Relaxed crystal structures

Cu3P4S3I3 (Pnma), relaxed in r2SCAN+rVV10:
{"group": "Pnma", "cell": {"a": 19.162, "b": 10.014, "c": 6.952}, "sites": [["Cu", "4c", 0.1317, 0.25, 0.0307], ["Cu", "8d", 0.1815, 0.0154, 0.5368], ["P", "4c", 0.0231, 0.25, 0.1179], ["P", "4c", 0.3533, 0.25, 0.4214], ["P", "8d", 0.1125, 0.6364, 0.6597], ["S", "4c", 0.4433, 0.25, 0.5925], ["S", "8d", 0.0079, 0.5872, 0.7099], ["I", "4c", 0.1399, 0.25, 0.6591], ["I", "8d", 0.1929, 0.0376, 0.1661]]}

Cu3PS4 (Pmn21), relaxed in r2SCAN+rVV10:
{"group": "Pmn2_1", "cell": {"a": 7.183, "b": 6.264, "c": 6.02}, "sites": [["Cu", "4b", 0.2468, 0.3246, 0], ["Cu", "2a", 0.5, 0.8481, -0.0083], ["P", "2a", 0, 0.8256, -0.0109], ["S", "4b", 0.2379, 0.6673, 0.8733], ["S", "2a", 0, 0.1362, 0.8679], ["S", "2a", 0.5, 0.1786, 0.8342]]}

CuAlP4 (P41), relaxed in r2SCAN+rVV10:
{"group": "P4_1", "cell": {"a": 4.989, "c": 18.113}, "sites": [["Cu", "4a", 0.1479, 0.139, 0.0503], ["Al", "4a", 0.6325, 0.6636, -0.0523], ["P", "4a", -0.0188, 0.4692, 0.122], ["P", "4a", 0.9889, 0.5103, -0.1291], ["P", "4a", 0.8247, 0.8177, 0.0595], ["P", "4a", 0.2932, 0.3208, -0.0552]]}

CuPF6 (R-3), relaxed in r2SCAN+rVV10:
{"group": "R-3", "cell": {"a": 4.812, "c": 13.332}, "sites": [["P", "3a", 0, 0, 0], ["Cu", "3b", 0, 0, 0.5], ["F", "18f", 0.2828, 0.266, 0.0701]]}

CuPF6 (R-3), relaxed in r2SCAN:
{"group": "R-3", "cell": {"a": 4.912, "c": 13.422}, "sites": [["P", "3a", 0, 0, 0], ["Cu", "3b", 0, 0, 0.5], ["F", "18f", 0.271, 0.2677, 0.0697]]}

Cu3AuP4N8 (P-4), relaxed in r2SCAN:
{"group": "P-4", "cell": {"a": 4.576, "c": 7.665}, "sites": [["P", "1a", 0, 0, 0], ["P", "1d", 0.5, 0.5, 0.5], ["P", "2g", 0, 0.5, 0.2549], ["Cu", "1b", 0, 0, 0.5], ["Au", "1c", 0.5, 0.5, 0], ["Cu", "2g", 0, 0.5, 0.748], ["N", "4h", 0.1454, 0.2409, 0.1334], ["N", "4h", 0.6595, 0.75, 0.6222]]}

Cu3PSeS3 (Pmn21), relaxed in r2SCAN+rVV10:
{"group": "Pmn2_1", "cell": {"a": 7.257, "b": 6.34, "c": 6.138}, "sites": [["Cu", "4b", 0.2321, 0.3312, 0.003], ["Cu", "2a", 0.5, 0.8309, -0.0106], ["P", "2a", 0, 0.8277, -0.0248], ["S", "4b", 0.2364, 0.665, 0.8678], ["S", "2a", 0, 0.1361, 0.8589], ["Se", "2a", 0.5, 0.1793, 0.8392]]}

CuAlP2Se6 (R3), relaxed in r2SCAN:
{"group": "R3", "cell": {"a": 6.334, "c": 20.942}, "sites": [["Cu", "3a", "1/3", "2/3", 0.058], ["Al", "3a", "2/3", "1/3", -0.0126], ["P", "3a", 0, 0, 0.0454], ["P", "3a", 0, 0, -0.0603], ["Se", "9b", 0.3554, 0.0413, 0.076], ["Se", "9b", 0.3466, 0.324, -0.0861]]}
